Relaxed structures from a DFT study of interstitial H in amorphous In-Ga-Sn-Zn oxide (In:Ga:Sn:Zn = 2:1:1:2)

They can include metastable forms and reference structures, such as a clean host or a free molecule. Learned potentials proposed many of the starting structures, and made any amorphous part.

A periodic cell (Ga10HIn20O85Sn10Zn20, charge +1), relaxed in HSE06:
146
Lattice="12.2113 0 0 0 12.2113 0 0 0 12.2113" pbc="T T T"
O 10.093 0.314 0.087
O 0.598 10.896 0.057
O 1.945 8.091 0.177
O 4.816 8.25 0.223
Zn 10.497 2.406 0.265
Sn 6.153 9.74 0.277
Zn 8.18 0.307 0.523
O 4.944 2.214 0.51
In 5.884 6.404 0.538
O 1.447 5.463 0.608
Sn 1.423 0.39 0.834
Zn 6.842 3.116 0.776
O 7.737 10.781 1.106
In 10.865 10.763 1.141
O 5.094 11.328 1.061
O 8.363 2.075 1.395
Ga 2.583 6.812 1.419
In 9.055 5.386 1.515
O 9.067 7.54 1.539
Zn 1.652 9.597 1.471
O 11.589 3.366 1.574
O 11.962 8.961 1.705
O 6.858 4.861 1.756
O 1.974 1.971 1.946
O 6.62 8.524 1.9
Ga 0.187 4.984 2.001
O 4.29 6.287 1.961
O 2.284 11.295 2.241
O 12.119 0.139 2.386
In 3.921 2.284 2.389
O 10.921 5.922 2.533
O 2.814 8.441 2.738
Zn 4.133 11.263 2.754
O 1.492 6.132 2.874
In 4.944 8.004 3.029
In 10.574 8.074 2.969
In 7.423 10.227 3.048
O 9.814 10.287 3.036
In 12.198 2.184 3.158
Sn 8.478 2.178 3.397
O 9.001 4.128 3.442
O 4.546 0.76 3.615
O 6.515 2.622 3.633
O 4.029 3.941 3.594
O 7.972 0.128 3.706
O 5.233 9.971 3.665
In 6.008 4.721 3.787
Ga 1.639 7.697 3.917
O 10.26 1.49 4.015
O 0.252 4.148 4.032
In 1.171 11.754 4.134
In 2.31 4.757 4.343
O 6.219 6.758 4.269
O 9.501 7.04 4.447
O 0.076 8.415 4.417
Sn 9.84 11.727 4.454
In 10.489 5.144 4.602
O 1.329 1.616 4.715
Ga 7.819 7.504 4.931
O 7.637 9.301 4.869
Sn 5.882 1.226 5.021
O 2.592 6.703 5.115
O 2.664 10.799 5.117
O 11.613 11.391 5.267
Zn 4.586 10.328 5.419
O 7.72 1.781 5.866
O 6.129 4.4 5.948
O 5.907 11.663 5.995
H 11.708 3.381 6.205
O 8.997 11.298 6.233
O 11.563 6.073 6.262
O 2.436 3.988 6.351
In 12.171 8.199 6.443
O 4.666 1.9 6.508
O 9.511 4.386 6.508
Sn 1.661 2.114 6.632
Zn 7.376 10.184 6.56
Zn 7.71 3.587 6.673
O 7.891 7.061 6.721
Zn 3.306 7.477 6.696
O 3.82 9.285 6.906
O 1.399 0.206 7.013
Zn 4.46 3.835 7.022
Zn 0.966 5.265 7.008
Zn 6.312 6.078 6.963
Ga 2.408 10.705 6.959
Ga 8.507 0.62 7.129
O 12.156 3.282 7.055
O 4.431 6.126 7.378
O 0.797 9.881 7.379
In 11.652 11.598 7.435
O 10.23 1.119 7.514
In 9.711 6.418 7.516
O 1.46 7.099 7.596
O 10.53 8.342 7.607
Zn 5.282 0.419 7.71
In 10.163 3.118 8.207
O 3.728 11.515 8.184
O 6.725 9.735 8.294
O 7.182 0.362 8.413
O 1.995 2.281 8.636
O 8.054 3.153 8.645
Zn 4.642 9.694 8.731
O 4.565 4.077 8.979
O 6.725 6.052 9.02
O 10.439 10.903 9.089
O 9.89 5.117 9.22
Ga 1.563 7.877 9.232
Zn 7.11 8.071 9.328
Sn 4.663 6.062 9.385
Ga 10.505 9.059 9.357
In 2.66 0.48 9.47
O 0.663 11.981 9.528
O 9.149 7.837 9.712
O 4.981 7.981 9.66
O 2.563 9.366 9.705
Zn 7.147 1.817 9.771
Zn 7.043 10.997 9.783
O 4.696 1.436 9.979
O 10.896 2.28 9.975
O 2.614 6.485 10.025
O 0.026 8.537 10.03
In 7.921 4.795 10.172
In 0.75 2.683 10.265
O 0.281 4.728 10.274
In 11.048 0.202 10.471
Zn 1.022 10.305 10.458
O 5.25 10.686 10.711
Sn 4.573 3.315 10.83
Ga 10.812 5.2 10.855
O 6.654 3.341 11.036
O 2.597 3.477 11.104
Ga 1.901 5.186 11.105
Zn 3.54 8.475 11.105
O 7.454 9.133 11.112
O 7.01 0.428 11.18
O 4.715 5.323 11.334
O 2.912 0.264 11.593
Sn 4.97 0.266 11.66
O 10.343 9.492 11.694
O 0.237 1.459 11.831
O 7.757 6.278 11.75
O 10.768 6.722 11.797
Sn 9.025 7.966 11.779
O 9.613 4.188 11.916
Zn 12.077 8.126 12.077

A periodic cell (Ga10HIn20O85Sn10Zn20, charge -1), relaxed in r2SCAN:
146
Lattice="12.2113 0 0 0 12.2113 0 0 0 12.2113" pbc="T T T"
O 10.036 0.262 0.071
O 4.702 8.105 0.114
O 1.844 8.183 0.06
Sn 6.025 9.615 0.278
Zn 10.486 2.392 0.353
O 4.956 2.113 0.547
Zn 8.139 0.222 0.609
In 5.79 6.332 0.623
O 1.522 5.522 0.667
Sn 1.366 0.438 0.798
Zn 6.855 2.999 0.824
O 7.655 10.658 1.098
In 10.771 10.753 1.137
O 4.97 11.183 1.094
Zn 1.566 9.699 1.345
O 8.463 2.036 1.388
Ga 2.528 7.023 1.389
In 9.042 5.383 1.512
O 11.527 3.485 1.585
O 9.051 7.553 1.597
O 6.815 4.782 1.687
O 11.897 9 1.684
O 2.084 2.008 1.826
O 6.441 8.35 1.896
O 4.118 6.267 2.04
Ga 0.281 5.117 2.073
O 2.163 11.359 2.238
O 12.036 0.319 2.366
In 3.994 2.215 2.502
O 2.883 8.725 2.549
O 10.895 5.861 2.682
O 1.367 6.627 2.842
Zn 3.996 11.097 2.794
In 10.615 8.04 3.027
In 7.282 10.05 3.042
O 9.725 10.273 3.035
In 0.288 2.368 3.068
In 4.854 7.836 3.272
Sn 8.749 2.158 3.443
O 8.697 4.255 3.485
O 4.539 0.6 3.642
O 6.698 2.413 3.608
O 4.34 3.907 3.612
O 1.015 4.25 3.57
O 5.157 9.85 3.737
In 6.392 4.532 3.841
Ga 1.766 8.113 3.878
O 7.528 12.001 3.876
In 2.761 5.092 4.146
In 1.038 11.769 4.133
O 6.321 6.621 4.304
O 0.127 8.635 4.444
O 10.867 2.963 4.489
Sn 9.555 11.727 4.45
O 9.539 7.082 4.571
O 1.413 1.591 4.677
In 10.336 5.072 4.711
O 3.128 7.111 4.782
Sn 6.052 0.963 4.944
O 7.603 9.24 4.907
Ga 7.829 7.467 5.016
O 2.502 10.612 5.046
O 11.426 11.603 5.2
H 11.039 2.595 5.37
Zn 4.505 10.282 5.457
O 7.767 1.658 5.985
O 6.183 4.323 6.007
O 5.844 11.509 6.127
O 2.503 4.047 6.204
O 11.525 6.065 6.221
O 8.967 11.197 6.332
O 4.832 1.823 6.443
In 12.109 8.156 6.419
Sn 1.576 2.194 6.597
O 9.336 4.475 6.608
Zn 7.305 10.122 6.59
Zn 3.324 7.438 6.693
Zn 7.632 3.425 6.844
O 7.815 7.136 6.835
O 1.344 0.21 6.935
Zn 4.448 3.713 6.942
Zn 0.866 5.113 6.914
O 3.73 9.27 6.93
Ga 2.325 10.701 6.933
Zn 6.326 5.994 6.968
O 0.003 3.343 7.193
Ga 8.525 0.527 7.261
O 4.426 6.063 7.336
O 0.703 9.88 7.354
In 11.589 11.6 7.386
O 10.25 1.113 7.483
O 1.476 7.035 7.471
In 9.634 6.442 7.621
O 10.483 8.354 7.614
Zn 5.279 0.421 7.726
In 10.258 3.16 8.119
O 3.692 11.492 8.148
O 6.689 9.682 8.338
O 7.183 0.276 8.521
O 2.115 2.259 8.591
O 8.118 3.052 8.743
Zn 4.623 9.69 8.691
O 4.582 3.992 8.947
O 6.722 5.963 9.055
Ga 1.516 7.797 9.149
O 10.386 10.909 9.096
O 9.915 5.105 9.269
Zn 7.062 7.991 9.297
Sn 4.64 5.983 9.359
Ga 10.448 9.064 9.378
In 2.658 0.448 9.462
O 0.644 11.968 9.498
O 4.937 7.927 9.562
O 2.488 9.325 9.607
O 9.111 7.788 9.706
Zn 7.011 10.913 9.85
Zn 7.183 1.735 9.86
O 10.884 2.29 9.927
O 4.698 1.354 9.998
O 2.578 6.438 9.994
O 12.193 8.469 9.976
In 0.738 2.696 10.124
In 7.945 4.718 10.234
O 0.295 4.737 10.361
Zn 0.97 10.265 10.406
In 11.038 0.227 10.464
O 5.169 10.617 10.718
Sn 4.567 3.245 10.826
Ga 10.816 5.154 10.91
Zn 3.485 8.444 10.981
O 6.642 3.267 11.076
O 2.579 3.419 11.092
O 7.377 9.071 11.106
Ga 1.939 5.151 11.172
O 6.975 0.342 11.263
O 4.656 5.263 11.338
O 2.865 0.195 11.584
O 10.302 9.441 11.636
Sn 4.925 0.198 11.719
O 0.194 1.527 11.796
O 7.72 6.255 11.796
Sn 8.962 7.928 11.798
O 9.556 4.153 11.912
O 10.728 6.673 11.882
Zn 12.02 8.111 12.043
O 0.498 10.94 12.207

A periodic cell (Ga10HIn20O85Sn10Zn20, charge -1), relaxed in HSE06:
146
Lattice="12.2113 0 0 0 12.2113 0 0 0 12.2113" pbc="T T T"
O 0.481 10.951 0.044
O 10.057 0.241 0.066
O 4.762 8.131 0.11
O 1.875 8.227 0.055
Sn 6.071 9.637 0.287
Zn 10.535 2.399 0.362
O 4.986 2.124 0.537
Zn 8.156 0.239 0.59
O 1.579 5.487 0.624
In 5.785 6.327 0.588
Sn 1.366 0.435 0.841
Zn 6.885 3.017 0.803
O 7.681 10.675 1.106
In 10.711 10.711 1.098
O 5.013 11.197 1.107
O 8.479 2.046 1.393
Ga 2.507 7.009 1.352
Zn 1.537 9.677 1.413
In 9.026 5.373 1.513
O 11.616 3.496 1.553
O 9.072 7.528 1.555
O 6.831 4.803 1.677
O 11.841 9.018 1.664
O 2.139 1.985 1.859
O 6.474 8.388 1.903
Ga 0.283 5.146 2.025
O 4.117 6.3 1.988
O 2.157 11.342 2.258
O 12.095 0.418 2.418
In 4.051 2.206 2.475
O 1.103 6.792 2.583
O 2.859 8.679 2.63
O 10.842 5.789 2.675
Zn 4.002 11.11 2.79
In 10.649 7.964 2.993
In 7.282 10.071 3.048
O 9.725 10.323 3.017
In 0.352 2.443 3.079
In 4.855 7.849 3.199
Sn 8.742 2.155 3.439
O 8.668 4.235 3.511
O 1.087 4.349 3.525
O 4.572 0.609 3.631
O 6.705 2.408 3.611
O 4.386 3.892 3.585
O 5.147 9.835 3.733
In 6.414 4.534 3.84
Ga 1.68 7.958 3.845
O 7.542 12.005 3.885
In 1.045 11.859 4.144
O 6.291 6.626 4.283
In 2.816 4.891 4.358
Sn 9.563 11.743 4.432
O 10.927 3.026 4.481
O 9.512 7.068 4.516
O 0.097 8.572 4.464
O 1.41 1.671 4.74
In 10.3 5.076 4.723
O 2.948 6.934 4.787
Sn 6.069 0.957 4.938
O 7.611 9.237 4.892
Ga 7.815 7.466 4.985
O 2.529 10.8 5.089
O 11.419 11.635 5.178
H 11.086 2.655 5.356
Zn 4.464 10.315 5.435
O 7.764 1.652 5.982
O 6.177 4.326 6.007
O 5.851 11.496 6.103
O 11.484 6.069 6.239
O 2.504 3.995 6.303
O 8.984 11.212 6.315
O 4.874 1.798 6.436
In 12.088 8.154 6.438
O 9.344 4.46 6.627
Zn 7.314 10.125 6.571
Sn 1.52 2.184 6.673
Zn 3.263 7.423 6.653
Zn 7.644 3.424 6.824
O 7.828 7.101 6.794
O 3.665 9.261 6.879
Ga 2.284 10.74 6.941
O 1.253 0.228 6.978
Zn 4.495 3.646 6.991
Zn 0.807 5.133 7.001
Zn 6.306 6.007 6.956
Ga 8.516 0.529 7.253
O 12.203 3.36 7.264
O 4.415 6.104 7.338
O 0.672 9.894 7.32
In 11.531 11.582 7.355
O 10.231 1.115 7.499
O 1.437 7.035 7.499
In 9.625 6.438 7.627
O 10.482 8.34 7.642
Zn 5.276 0.377 7.7
O 3.667 11.49 8.147
In 10.241 3.145 8.152
O 6.66 9.674 8.315
O 7.179 0.265 8.514
O 2.106 2.219 8.631
Zn 4.596 9.643 8.615
O 8.111 3.053 8.744
O 4.593 4.001 8.949
O 6.707 5.972 9.04
O 10.42 10.909 9.101
Ga 1.531 7.8 9.172
O 9.899 5.098 9.279
Sn 4.633 5.993 9.345
Zn 7.05 8.002 9.315
Ga 10.459 9.063 9.403
In 2.679 0.426 9.514
O 4.932 7.928 9.565
O 2.5 9.324 9.607
O 0.69 11.953 9.566
O 9.104 7.783 9.697
Zn 6.978 10.908 9.832
Zn 7.177 1.73 9.852
O 10.9 2.264 9.941
O 4.696 1.356 10.023
O 2.584 6.418 9.968
O 0 8.476 9.987
In 0.745 2.674 10.155
In 7.929 4.73 10.211
O 0.295 4.708 10.356
In 11.078 0.212 10.476
Zn 0.991 10.252 10.46
O 5.182 10.627 10.75
Sn 4.581 3.248 10.819
Ga 10.818 5.141 10.91
Zn 3.532 8.504 10.995
O 6.645 3.282 11.061
O 2.605 3.406 11.07
Ga 1.955 5.128 11.134
O 7.397 9.075 11.112
O 6.971 0.358 11.267
O 4.671 5.262 11.309
O 2.885 0.194 11.631
O 10.288 9.423 11.591
Sn 4.939 0.204 11.738
O 0.215 1.523 11.822
O 7.709 6.252 11.764
O 10.749 6.676 11.847
Sn 8.97 7.9 11.773
O 9.569 4.161 11.933
Zn 12.039 8.107 12.046

A periodic cell (Ga10In20O85Sn10Zn20), relaxed in r2SCAN:
145
Lattice="12.2113 0 0 0 12.2113 0 0 0 12.2113" pbc="T T T"
O 1.861 8.129 0.047
O 0.616 10.936 0.006
O 10.06 0.3 0.12
O 4.673 8.202 0.071
Sn 5.978 9.699 0.234
Zn 10.41 2.428 0.297
O 4.942 2.19 0.533
In 5.757 6.405 0.57
Zn 8.179 0.242 0.719
O 1.533 5.481 0.675
Sn 1.434 0.471 0.809
Zn 6.851 3.039 0.792
O 7.608 10.676 1.145
O 4.949 11.254 1.054
In 10.939 10.795 1.159
Zn 1.687 9.715 1.319
O 8.462 2.127 1.439
O 11.604 3.417 1.445
Ga 2.519 6.98 1.396
In 8.93 5.451 1.475
O 6.745 4.83 1.649
O 9.04 7.726 1.639
O 12.041 8.966 1.663
O 6.386 8.246 1.771
O 2.01 2.058 1.897
Ga 0.242 5.02 2.008
O 4.146 6.302 2.01
O 2.263 11.395 2.244
O 12.055 0.221 2.37
In 3.949 2.287 2.459
O 10.832 5.796 2.541
O 2.883 8.688 2.545
In 7.886 9.347 2.65
Zn 4.131 11.139 2.819
O 1.362 6.538 2.865
In 10.841 7.906 2.982
O 9.934 10.037 2.979
In 0.072 2.316 3.108
In 4.837 7.872 3.271
Sn 8.664 2.306 3.479
O 8.539 4.429 3.502
O 8.636 0.3 3.625
O 6.621 2.473 3.627
O 4.247 3.961 3.635
O 4.521 0.7 3.662
O 0.702 4.256 3.704
In 6.319 4.665 3.808
O 5.236 9.832 3.753
Ga 1.799 8.057 3.871
In 1.063 11.767 4.129
O 10.474 2.739 4.211
In 2.566 5.024 4.191
O 6.405 6.789 4.325
O 0.179 8.611 4.427
O 9.625 7.069 4.525
In 10.37 4.93 4.649
Sn 9.609 11.138 4.628
O 1.271 1.604 4.697
O 3.118 7.053 4.783
O 7.966 9.441 4.765
Ga 7.966 7.565 5.028
Sn 5.851 1.246 5.069
O 2.529 10.657 5.062
O 11.457 11.373 5.273
Zn 4.519 10.329 5.419
O 7.704 1.727 5.96
O 6.145 4.379 5.967
O 5.864 11.652 6.02
O 2.43 4.058 6.207
O 11.518 6.054 6.17
In 12.139 8.16 6.396
Zn 7.205 10.194 6.538
O 8.896 11.177 6.482
O 4.706 1.927 6.573
Sn 1.48 2.211 6.615
O 9.337 4.479 6.569
Zn 3.334 7.485 6.663
Zn 7.609 3.516 6.839
O 7.839 7.233 6.82
O 1.335 0.218 6.933
Zn 6.333 6.081 6.899
O 3.767 9.309 6.914
Ga 2.34 10.715 6.939
Zn 4.367 3.863 6.958
Zn 0.831 5.144 6.972
Ga 8.499 0.606 7.236
O 12.201 3.401 7.311
O 4.435 6.099 7.306
O 1.482 7.042 7.447
O 0.742 9.854 7.388
O 10.232 1.103 7.535
In 9.676 6.422 7.53
O 10.481 8.362 7.543
In 11.626 11.612 7.455
Zn 5.268 0.477 7.807
In 10.242 3.157 8.116
O 3.692 11.533 8.148
O 6.645 9.725 8.282
O 7.168 0.327 8.522
O 2.076 2.274 8.597
O 8.106 3.09 8.716
Zn 4.598 9.734 8.716
O 4.565 4.058 8.937
O 6.739 6.019 9.016
Ga 1.505 7.846 9.105
O 10.386 10.914 9.116
O 9.906 5.156 9.244
Zn 7.072 8.049 9.249
Sn 4.653 6.038 9.334
Ga 10.469 9.076 9.289
In 2.634 0.48 9.466
O 0.622 11.964 9.473
O 4.954 7.97 9.552
O 2.491 9.356 9.59
O 9.114 7.867 9.688
Zn 7.044 10.947 9.817
Zn 7.204 1.781 9.884
O 4.732 1.417 9.962
O 10.838 2.326 9.986
O 2.572 6.483 9.963
O 12.181 8.485 9.956
In 0.71 2.745 10.136
In 7.946 4.777 10.211
O 0.271 4.793 10.371
Zn 0.967 10.281 10.397
In 11.031 0.25 10.485
O 5.211 10.714 10.671
Sn 4.558 3.303 10.804
Ga 10.787 5.213 10.903
Zn 3.426 8.404 10.959
O 6.634 3.34 11.056
O 2.573 3.47 11.07
Ga 1.931 5.201 11.15
O 7.381 9.162 11.086
O 7.02 0.43 11.334
O 4.648 5.327 11.306
O 2.91 0.279 11.57
Sn 4.962 0.282 11.694
O 0.256 1.469 11.743
O 10.342 9.506 11.715
O 7.754 6.336 11.822
Sn 8.982 8.021 11.753
O 9.511 4.212 11.887
O 10.685 6.732 11.892
Zn 12.041 8.136 12.027
